Relaxed structures: I4/mcm Ta5Si3(211) on R-3m RbSmS2(10-14)

2 cells of Ta5Si3(211) on 4 of RbSmS2(10-14), with [11-3] along [3-2-1-1]; the film is strained by +4.4% and −4.8% in the plane and +0.9% along its normal. The learned potential PET-MAD placed the film on the substrate, for up to three pairs of terminations. DFT then relaxed up to 6 Å on each side of the interface, with the rest of the substrate held and the rest of the film rigid, and the same atoms of each slab alone.

The interface (24 Rb, 48 S, 48 Si, 24 Sm and 80 Ta atoms), relaxed in r2SCAN+rVV10:
224
Lattice="4.1383 9.0048 0 -12.4148 9.0048 0 0 0 43.2" pbc="T T F"
S 0.002 2.267 6.64
Rb -10.341 8.538 6.62
Rb -6.202 8.538 6.62
Rb -2.064 8.538 6.62
Rb 2.074 8.538 6.62
S -8.274 11.272 6.64
S -4.136 11.272 6.64
S 0.002 11.272 6.64
Sm -2.07 3.978 7.061
S -4.136 5.889 7.056
S 0.002 5.889 7.056
Sm -10.347 12.982 7.061
Sm -6.208 12.982 7.061
Sm -2.07 12.982 7.061
S -8.275 14.894 7.056
S -4.136 14.894 7.056
S -2.068 4.085 9.688
S -10.345 13.09 9.688
S -6.207 13.09 9.688
S -2.068 13.09 9.688
Rb 0.001 1.409 9.795
Sm -4.139 5.984 9.805
Sm -0.001 5.984 9.805
Rb -8.275 10.414 9.795
Rb -4.137 10.414 9.795
Rb 0.001 10.414 9.795
Sm -8.277 14.988 9.805
Sm -4.139 14.988 9.805
S -10.346 7.82 10.021
S -6.208 7.82 10.021
S -2.07 7.82 10.021
S 2.069 7.82 10.021
S -4.138 5.892 12.572
S 0 5.892 12.572
S -8.277 14.896 12.572
S -4.138 14.896 12.572
Rb -2.069 3.299 12.786
Sm -10.346 7.802 12.786
Sm -6.207 7.802 12.786
Sm -2.069 7.802 12.786
Sm 2.069 7.802 12.786
Rb -10.346 12.304 12.786
Rb -6.207 12.304 12.786
Rb -2.069 12.304 12.786
S 0 0.707 12.999
S -8.277 9.712 12.999
S -4.138 9.712 12.999
S 0 9.712 12.999
S -10.346 7.793 15.61
S -6.207 7.793 15.61
S -2.069 7.793 15.61
S 2.069 7.793 15.61
Sm 0 0.699 15.823
Rb -4.138 5.201 15.823
Rb 0 5.201 15.823
Sm -8.277 9.704 15.823
Sm -4.138 9.704 15.823
Sm 0 9.704 15.823
Rb -8.277 14.206 15.823
Rb -4.138 14.206 15.823
S -2.069 2.609 16.037
S -10.346 11.614 16.037
S -6.207 11.614 16.037
S -2.069 11.614 16.037
S 0.048 0.687 18.575
S -0.021 9.65 18.606
Rb -2.104 7.004 18.748
S -8.238 9.666 18.652
S -4.183 9.71 18.651
Rb -6.261 16.103 18.712
Sm -2.06 2.587 18.827
Rb -6.063 7.082 18.861
Sm -2.061 11.528 18.85
Sm -10.287 11.634 18.878
Sm -6.248 11.643 18.929
Rb 2.036 7.089 18.977
S 0.045 4.476 19.072
S -4.109 13.586 19.094
S -4.207 4.388 19.157
S -8.257 13.569 19.271
S -1.986 2.333 21.526
Rb -8.545 8.243 21.598
Rb 4.064 8.929 21.57
S -2.363 6.269 21.732
Rb -0.246 8.81 21.725
S -10.174 11.378 21.689
S -6.2 11.653 21.807
Sm -3.996 13.179 21.816
Sm 0.05 4.261 21.915
Rb -4.348 9.012 21.913
S -2.142 11.321 21.854
Sm -3.992 4.008 22.035
Sm -8.326 13.427 22.381
S 1.871 6.266 22.578
S -5.583 6.387 23.095
S -6.916 16.135 23.635
Ta -3.223 6.207 24.091
Ta -9.816 10.817 24.103
Si -7.548 9.474 24.243
Si 2.042 8.869 24.291
Si -1.172 4.752 24.362
Ta -6.149 11.631 24.506
Si -4.154 13.229 24.469
Ta 0.225 7.034 24.724
Ta -2.591 11.156 24.661
Ta -9.153 15.547 24.771
Ta -5.807 4.857 25.024
Ta -11.995 9.332 25.048
Ta -6.339 14.433 25.338
Ta -5.902 7.731 25.396
Ta -0.106 9.969 25.403
Ta 0.407 3.171 25.551
Ta -3.134 3.777 25.726
Ta -9.313 8.274 25.684
Ta -2.575 8.272 25.653
Ta -8.825 12.713 25.671
Si -1.708 1.614 25.822
Si -7.938 6.107 25.857
Si -4.662 10.121 26.142
Si 1.49 5.591 26.398
Si -3.96 6.255 26.668
Si -10.152 10.691 26.746
Ta -1.239 5.743 26.77
Ta -7.4 10.221 26.755
Ta 2.298 8.183 26.879
Si -1.225 12.132 26.859
Ta -3.913 12.67 26.923
Si -7.409 16.64 26.882
Si -0.411 8.249 27.294
Si -6.617 12.752 27.323
Si -1.359 3.307 27.63
Si -7.562 7.802 27.599
Ta -2.439 9.966 27.581
Ta -8.619 14.454 27.588
Ta -0.043 1.074 27.971
Ta -6.25 5.601 27.96
Ta 0.753 10.705 28.033
Ta -5.447 15.194 28.021
Ta -5.038 8.381 28.169
Ta 1.178 3.848 28.258
Ta -3.541 4.506 28.673
Ta -9.729 8.982 28.677
Ta 1.032 6.685 28.934
Ta -5.174 11.156 28.903
Ta -8.541 11.791 28.946
Ta -2.328 7.301 28.951
Si -0.994 5.072 29.321
Si -7.204 9.567 29.308
Ta -2.025 11.815 29.293
Ta -8.24 16.325 29.29
Si 2.203 9.113 29.601
Si -4.005 13.615 29.601
Ta -0.516 9.244 30.096
Si -3.25 9.696 30.105
Ta -6.724 13.746 30.096
Si -9.457 14.198 30.105
Ta -1.145 2.685 30.205
Si -4.618 6.738 30.198
Ta -7.353 7.187 30.205
Si -10.826 11.24 30.198
Si -3.867 2.82 30.705
Si -10.075 7.322 30.705
Ta -5.851 4.596 31.006
Si -0.668 6.858 31.001
Ta -12.059 9.099 31.006
Si -6.876 11.36 31.001
Ta 0.673 4.646 31.355
Ta -2.693 5.259 31.391
Ta -5.534 9.149 31.355
Ta -8.9 9.762 31.391
Ta 1.875 7.454 31.609
Ta -4.332 11.957 31.609
Ta -2.852 8.051 32.057
Ta -9.059 12.553 32.057
Ta 1.759 10.238 32.285
Ta -1.634 10.865 32.307
Ta -4.448 14.74 32.285
Ta -7.841 15.367 32.307
Si -0.316 8.644 32.628
Si -6.524 13.146 32.628
Ta 0.748 1.922 32.684
Ta -5.46 6.425 32.684
Si -1.229 3.679 33.018
Si -7.436 8.181 33.018
Ta -3.942 3.812 33.47
Ta -10.149 8.315 33.47
Si 3.697 8.76 33.481
Si -2.51 13.263 33.481
Si 2.327 5.841 33.611
Ta -0.498 6.24 33.566
Si -3.88 10.344 33.611
Ta -6.705 10.742 33.566
Si -3.187 6.381 34.061
Si -9.394 10.883 34.061
Si 0.075 10.438 34.299
Si -6.132 14.94 34.299
Ta 1.105 3.753 34.397
Ta -5.102 8.255 34.397
Ta 1.332 8.169 34.59
Ta -4.875 12.671 34.59
Ta -1.954 8.797 34.748
Ta -8.161 13.3 34.748
Ta -1.526 1.972 35.029
Ta -7.734 6.475 35.029
Ta -2.018 11.564 35.41
Ta -8.226 16.066 35.41
Ta -5.076 5.395 35.626
Ta -11.283 9.898 35.626
Ta -1.701 4.809 35.658
Ta -7.909 9.311 35.658
Ta 1.614 5.641 36.139
Ta -4.593 10.143 36.139
Si -3.686 3.154 36.18
Si -9.893 7.656 36.18
Si -0.611 7.1 36.333
Si -6.818 11.603 36.333
Ta -3.374 7.389 36.573
Ta 0.275 9.55 36.649
Ta -9.581 11.891 36.573
Ta -5.933 14.052 36.649
Si 2.8 8.874 36.745
Si -3.407 13.377 36.745
Si 0.219 3.232 36.774
Si -5.988 7.734 36.774

The strained slab of I4/mcm Ta5Si3(211) alone (48 Si and 80 Ta atoms), relaxed in r2SCAN+rVV10:
128
Lattice="4.1383 9.0048 0 -12.4148 9.0048 0 0 0 25.92" pbc="T T F"
Si -1.051 4.797 6.6
Si 2.136 8.643 6.638
Si -7.258 9.3 6.6
Si -4.071 13.146 6.638
Ta -3.27 6.112 6.731
Ta -9.478 10.615 6.731
Ta 0.202 7.037 7.288
Ta -2.734 11 7.35
Ta -6.005 11.54 7.288
Ta -8.941 15.502 7.35
Ta -5.633 4.745 7.498
Ta -11.84 9.247 7.498
Ta -0.019 9.907 7.878
Ta -6.226 14.409 7.878
Ta 0.478 3.135 7.957
Ta -5.729 7.638 7.957
Si -1.585 1.495 8.17
Ta -2.924 3.705 8.152
Si -7.792 5.997 8.17
Ta -9.132 8.208 8.152
Ta -2.52 8.157 8.235
Ta -8.728 12.66 8.235
Si 1.596 5.513 8.822
Si -4.612 10.016 8.822
Ta -1.148 5.65 9.242
Si -3.855 6.125 9.23
Ta -7.356 10.153 9.242
Si -10.063 10.627 9.23
Ta 2.417 8.115 9.348
Si -1.065 12.066 9.339
Ta -3.79 12.618 9.348
Si -7.272 16.568 9.339
Si -0.299 8.183 9.795
Si -6.506 12.686 9.795
Si -1.222 3.215 10.084
Si -7.43 7.717 10.084
Ta -2.308 9.903 10.088
Ta -8.515 14.405 10.088
Ta 0.07 1.006 10.442
Ta -6.138 5.508 10.442
Ta 0.902 10.622 10.488
Ta -5.305 15.125 10.488
Ta 1.291 3.777 10.716
Ta -4.917 8.28 10.716
Ta -3.403 4.403 11.17
Ta -9.611 8.905 11.17
Ta 1.157 6.614 11.41
Ta -2.212 7.223 11.445
Ta -5.051 11.117 11.41
Ta -8.42 11.725 11.445
Si -0.866 4.993 11.793
Si -7.073 9.495 11.793
Ta -1.896 11.753 11.775
Ta -8.103 16.256 11.775
Si 2.328 9.04 12.089
Si -3.879 13.542 12.089
Ta -0.391 9.17 12.585
Si -3.124 9.622 12.593
Ta -6.598 13.673 12.585
Si -9.332 14.125 12.593
Ta -1.02 2.612 12.693
Si -4.492 6.665 12.686
Ta -7.227 7.114 12.693
Si -10.7 11.167 12.686
Si -3.741 2.747 13.194
Si -9.949 7.249 13.194
Ta -5.725 4.523 13.495
Si -0.542 6.784 13.489
Ta -11.933 9.025 13.495
Si -6.75 11.287 13.489
Ta 0.799 4.573 13.844
Ta -5.408 9.075 13.844
Ta -2.567 5.186 13.879
Ta -8.774 9.688 13.879
Ta 2.001 7.381 14.098
Ta -4.207 11.883 14.098
Ta -2.726 7.977 14.545
Ta -8.933 12.48 14.545
Ta 1.885 10.165 14.774
Ta -1.508 10.791 14.795
Ta -4.323 14.667 14.774
Ta -7.715 15.294 14.795
Si -0.19 8.57 15.117
Si -6.398 13.073 15.117
Ta -5.334 6.351 15.173
Ta -11.542 10.854 15.173
Si -1.103 3.605 15.507
Si -7.311 8.108 15.507
Ta -3.816 3.739 15.959
Ta -10.023 8.241 15.959
Si 3.823 8.687 15.97
Si -2.384 13.189 15.97
Si 2.453 5.768 16.1
Ta -0.372 6.166 16.054
Si -3.755 10.27 16.1
Ta -6.58 10.669 16.054
Si -3.061 6.308 16.55
Si -9.269 10.81 16.55
Si 0.201 10.365 16.787
Si -6.007 14.867 16.787
Ta 1.231 3.68 16.886
Ta -4.976 8.182 16.886
Ta 1.458 8.096 17.079
Ta -4.75 12.598 17.079
Ta -1.828 8.724 17.236
Ta -8.035 13.227 17.236
Ta -1.4 1.899 17.518
Ta -7.608 6.402 17.518
Ta -1.892 11.491 17.898
Ta -8.1 15.993 17.898
Ta -1.576 4.736 18.147
Ta -4.95 5.322 18.115
Ta -7.783 9.238 18.147
Ta -11.158 9.825 18.115
Ta 1.74 5.567 18.627
Ta -4.468 10.07 18.627
Si -3.56 3.081 18.668
Si -9.768 7.583 18.668
Si -0.485 7.027 18.822
Si -6.692 11.53 18.822
Ta -3.248 7.316 19.062
Ta 0.4 9.477 19.137
Ta -9.456 11.818 19.062
Ta -5.807 13.979 19.137
Si 2.926 8.801 19.234
Si -3.281 13.304 19.234
Si 0.345 3.158 19.262
Si -5.863 7.661 19.262

The interface (24 Rb, 48 S, 48 Si, 24 Sm and 80 Ta atoms), relaxed in r2SCAN+rVV10:
224
Lattice="4.1383 9.0048 0 -12.4148 9.0048 0 0 0 43.2" pbc="T T F"
S 0.002 2.267 6.548
Rb -10.341 8.538 6.528
Rb -6.202 8.538 6.528
Rb -2.064 8.538 6.528
Rb 2.074 8.538 6.528
S -8.274 11.272 6.548
S -4.136 11.272 6.548
S 0.002 11.272 6.548
Sm -2.07 3.978 6.969
S -4.136 5.889 6.964
S 0.002 5.889 6.964
Sm -10.347 12.982 6.969
Sm -6.208 12.982 6.969
Sm -2.07 12.982 6.969
S -8.275 14.894 6.964
S -4.136 14.894 6.964
S -2.068 4.085 9.596
S -10.345 13.09 9.596
S -6.207 13.09 9.596
S -2.068 13.09 9.596
Rb 0.001 1.409 9.703
Sm -4.139 5.984 9.713
Sm -0.001 5.984 9.713
Rb -8.275 10.414 9.703
Rb -4.137 10.414 9.703
Rb 0.001 10.414 9.703
Sm -8.277 14.988 9.713
Sm -4.139 14.988 9.713
S -10.346 7.82 9.93
S -6.208 7.82 9.93
S -2.07 7.82 9.93
S 2.069 7.82 9.93
S -4.138 5.892 12.48
S 0 5.892 12.48
S -8.277 14.896 12.48
S -4.138 14.896 12.48
Rb -2.069 3.299 12.694
Sm -10.346 7.802 12.694
Sm -6.207 7.802 12.694
Sm -2.069 7.802 12.694
Sm 2.069 7.802 12.694
Rb -10.346 12.304 12.694
Rb -6.207 12.304 12.694
Rb -2.069 12.304 12.694
S 0 0.707 12.907
S -8.277 9.712 12.907
S -4.138 9.712 12.907
S 0 9.712 12.907
S -10.346 7.793 15.518
S -6.207 7.793 15.518
S -2.069 7.793 15.518
S 2.069 7.793 15.518
Sm 0 0.699 15.732
Rb -4.138 5.201 15.732
Rb 0 5.201 15.732
Sm -8.277 9.704 15.732
Sm -4.138 9.704 15.732
Sm 0 9.704 15.732
Rb -8.277 14.206 15.732
Rb -4.138 14.206 15.732
S -2.069 2.609 15.945
S -10.346 11.614 15.945
S -6.207 11.614 15.945
S -2.069 11.614 15.945
S -0.051 0.632 18.482
S -8.242 9.648 18.536
S -0.067 9.698 18.54
S -4.112 9.684 18.562
Sm -2.083 2.591 18.675
Rb -6.2 7.123 18.71
Rb -2.013 7.061 18.709
Sm -10.356 11.559 18.746
Rb 2.028 6.987 18.752
Sm -6.193 11.6 18.823
Sm -2.108 11.644 18.812
S -4.177 4.546 18.93
Rb -6.305 16.084 18.89
S -0.013 4.434 18.99
S -8.277 13.404 19.159
S -4.186 13.592 19.154
S -2.181 2.406 21.364
S -10.489 11.201 21.438
Rb 3.863 8.924 21.527
Sm -4.025 4.403 21.699
Rb -8.075 8.947 21.699
Rb 0.018 8.928 21.705
S -5.938 11.323 21.679
S -2.112 11.695 21.7
Rb -3.755 8.873 21.771
Sm -0.078 4.092 21.86
S 1.889 6.083 21.898
S -1.91 6.288 21.929
Sm -8.552 13.027 22.07
Sm -4.321 13.513 22.071
S -6.837 15.18 22.472
S -5.97 5.819 23.147
Si -1.856 6.558 24.207
Ta -5.517 10.685 24.212
Ta -1.768 12.451 24.203
Si -3.255 3.225 24.311
Ta 1.37 5.872 24.295
Si -9.336 7.882 24.366
Si -7.991 11.194 24.405
Ta -7.827 16.938 24.402
Si 0.697 3.374 24.807
Si -5.492 8.081 24.831
Si 1.836 8.459 24.759
Ta -0.459 9.875 24.927
Si -4.441 12.944 24.882
Ta -6.774 14.251 24.867
Ta -4.235 5.661 25.271
Ta -7.442 6.305 25.27
Ta -1.301 1.756 25.364
Ta -10.362 10.135 25.398
Ta -3.023 8.472 25.624
Ta -9.278 12.998 25.698
Ta -1.502 4.572 25.933
Ta -7.666 9.075 26.01
Ta -0.174 7.343 26.282
Ta -3.091 11.186 26.293
Ta -9.303 15.725 26.332
Ta -6.423 11.88 26.474
Ta -0.013 11.767 26.635
Ta -6.189 16.239 26.599
Si 1.014 5.1 26.694
Si -5.15 9.64 26.657
Si -6.07 4.648 26.887
Si -12.255 9.138 26.92
Ta 1.577 9.303 27.434
Si -1.203 9.664 27.446
Ta 0.939 2.715 27.531
Si -2.52 6.774 27.504
Ta -5.258 7.228 27.476
Ta -4.6 13.822 27.461
Si -7.416 14.21 27.488
Si -8.771 11.256 27.55
Si -1.794 2.867 27.979
Si -7.982 7.372 27.996
Ta -3.799 4.625 28.305
Ta -9.99 9.099 28.316
Si 1.415 6.896 28.372
Si -4.761 11.402 28.396
Ta -0.635 5.286 28.722
Ta -3.466 9.16 28.676
Ta -6.835 9.796 28.745
Ta -9.685 13.684 28.721
Ta -2.236 12.011 28.955
Ta -8.447 16.509 28.975
Ta -0.749 8.069 29.401
Ta -6.957 12.585 29.431
Ta -0.331 1.282 29.629
Ta -6.538 5.784 29.629
Ta 0.44 10.9 29.661
Ta -5.767 15.402 29.661
Ta -3.38 6.449 30.01
Si 1.782 8.69 30.019
Ta -9.588 10.952 30.01
Si -4.426 13.193 30.019
Si 0.843 3.723 30.316
Si -5.364 8.225 30.316
Ta -1.876 3.853 30.811
Si -4.61 4.305 30.82
Ta -8.083 8.355 30.811
Si -10.817 8.807 30.82
Ta 1.633 6.299 30.92
Si -1.839 10.352 30.913
Ta -4.574 10.802 30.92
Si -8.047 14.855 30.913
Si -1.088 6.435 31.42
Si -7.296 10.937 31.42
Ta -3.065 8.216 31.703
Si 2.111 10.469 31.697
Ta -9.273 12.719 31.703
Si -4.096 14.972 31.697
Ta 3.459 8.248 32.055
Ta 0.093 8.861 32.088
Ta -2.749 12.751 32.055
Ta -6.115 13.364 32.088
Ta 0.512 2.055 32.317
Ta -5.696 6.557 32.317
Ta -0.058 11.658 32.778
Ta -6.265 16.16 32.778
Ta 0.35 4.852 33.005
Ta -5.857 9.354 33.005
Ta -2.985 5.455 33.054
Ta -9.192 9.958 33.054
Si -1.682 3.252 33.393
Si -7.89 7.754 33.393
Ta -2.654 10.049 33.406
Ta -8.862 14.551 33.406
Si 1.567 7.287 33.697
Si -4.64 11.79 33.697
Si -3.888 7.893 34.144
Si -10.096 12.396 34.144
Ta -1.163 7.36 34.156
Ta 2.331 9.824 34.233
Ta -7.371 11.863 34.156
Ta -3.877 14.326 34.233
Si -5.283 4.872 34.252
Si -11.491 9.374 34.252
Si -0.35 9.947 34.724
Si -6.557 14.449 34.724
Ta -2.388 11.804 35.24
Ta -8.595 16.306 35.24
Ta 0.024 2.746 35.319
Si -1.299 4.959 35.254
Ta -6.183 7.248 35.319
Si -7.507 9.461 35.254
Ta -3.411 3.375 35.502
Ta -9.619 7.878 35.502
Ta 1.278 5.536 35.605
Ta -4.93 10.039 35.605
Ta -3.438 6.201 36.002
Ta -9.645 10.703 36.002
Ta -2.265 8.905 36.125
Ta -8.473 13.407 36.125
Ta 1.139 8.359 36.234
Ta -5.068 12.861 36.234
Ta -5.944 4.836 36.717
Ta -12.151 9.338 36.717
Si -0.878 6.769 36.841
Si -7.086 11.271 36.841
Si -1.909 1.692 36.851
Si -8.116 6.194 36.851

The strained slab of I4/mcm Ta5Si3(211) alone (48 Si and 80 Ta atoms), relaxed in r2SCAN+rVV10:
128
Lattice="4.1383 9.0048 0 -12.4148 9.0048 0 0 0 25.92" pbc="T T F"
Si -3.26 3.268 6.636
Si -1.609 6.836 6.582
Si -9.467 7.771 6.636
Si -7.817 11.338 6.582
Ta 0.818 6.005 6.776
Ta -5.389 10.507 6.776
Ta -1.706 12.523 6.843
Ta -7.914 17.025 6.843
Si 1.76 8.407 7.122
Si -4.448 12.91 7.122
Si 0.617 3.35 7.189
Si -5.59 7.853 7.189
Ta -0.6 9.624 7.289
Ta -6.808 14.127 7.289
Ta -1.364 1.74 7.791
Ta -4.235 5.599 7.757
Ta -7.571 6.243 7.791
Ta -10.442 10.101 7.757
Ta -3.123 8.369 8.045
Ta -9.33 12.871 8.045
Ta -1.536 4.578 8.352
Ta -7.743 9.08 8.352
Ta 3.044 6.642 8.686
Ta -3.163 11.145 8.686
Ta -0.235 7.307 8.869
Ta -6.442 11.81 8.869
Ta -0.065 11.691 8.982
Ta -6.272 16.193 8.982
Si 0.992 5.033 9.105
Si -5.215 9.536 9.105
Si -6.103 4.584 9.326
Si -12.31 9.086 9.326
Ta 0.864 2.663 9.933
Ta -5.343 7.166 9.933
Ta 1.551 9.253 9.865
Si -1.26 9.639 9.866
Ta -4.656 13.756 9.865
Si -7.468 14.142 9.866
Si -2.618 6.701 9.954
Si -8.825 11.203 9.954
Si -1.846 2.824 10.378
Si -8.053 7.326 10.378
Ta -3.851 4.541 10.721
Ta -10.059 9.043 10.721
Si 1.403 6.832 10.806
Si -4.804 11.334 10.806
Ta -3.516 9.106 11.115
Ta -9.724 13.608 11.115
Ta -0.685 5.239 11.156
Ta -6.892 9.741 11.156
Ta -2.282 11.944 11.373
Ta -8.49 16.446 11.373
Ta -0.795 8.015 11.827
Ta -7.002 12.517 11.827
Ta -0.384 1.22 12.041
Ta -6.591 5.723 12.041
Ta 0.387 10.838 12.073
Ta -5.82 15.341 12.073
Ta -3.433 6.388 12.422
Si 1.729 8.629 12.432
Ta -9.641 10.89 12.422
Si -4.479 13.131 12.432
Si 0.79 3.661 12.729
Si -5.417 8.164 12.729
Ta -1.929 3.792 13.224
Si -4.663 4.244 13.232
Ta -8.136 8.294 13.224
Si -10.87 8.746 13.232
Ta 1.58 6.238 13.333
Si -1.892 10.291 13.326
Ta -4.627 10.74 13.333
Si -8.1 14.793 13.326
Si -1.141 6.373 13.833
Si -7.349 10.876 13.833
Ta -3.118 8.155 14.116
Si 2.058 10.408 14.109
Ta -9.326 12.657 14.116
Si -4.149 14.91 14.109
Ta 3.406 8.187 14.467
Ta 0.04 8.8 14.5
Ta -2.802 12.69 14.467
Ta -6.168 13.302 14.5
Ta 0.459 1.993 14.73
Ta -5.749 6.496 14.73
Ta -0.11 11.596 15.191
Ta -6.318 16.099 15.191
Ta 0.297 4.79 15.418
Ta -5.91 9.293 15.418
Ta -3.038 5.394 15.466
Ta -9.245 9.896 15.466
Si -1.735 3.19 15.806
Si -7.943 7.692 15.806
Ta -2.707 9.988 15.818
Ta -8.915 14.49 15.818
Si 1.514 7.226 16.11
Si -4.693 11.728 16.11
Ta -1.216 7.299 16.569
Si -3.941 7.832 16.556
Ta 2.278 9.763 16.646
Ta -7.423 11.801 16.569
Si -10.149 12.334 16.556
Ta -3.93 14.265 16.646
Si -5.336 4.81 16.664
Si -11.544 9.313 16.664
Si -0.403 9.885 17.136
Si -6.61 14.388 17.136
Ta -0.028 2.684 17.731
Si -1.352 4.897 17.666
Ta -6.236 7.187 17.731
Si -7.56 9.4 17.666
Ta -2.441 11.742 17.653
Ta -8.648 16.245 17.653
Ta -3.464 3.314 17.915
Ta -9.672 7.816 17.915
Ta 1.225 5.475 18.017
Ta -4.983 9.977 18.017
Ta -3.49 6.139 18.415
Ta -9.698 10.642 18.415
Ta -2.318 8.844 18.537
Ta -8.526 13.346 18.537
Ta 1.086 8.297 18.646
Ta -5.121 12.8 18.646
Ta -5.997 4.774 19.129
Ta -12.204 9.277 19.129
Si -1.962 1.63 19.263
Si -8.169 6.133 19.263
Si -0.931 6.708 19.254
Si -7.139 11.21 19.254
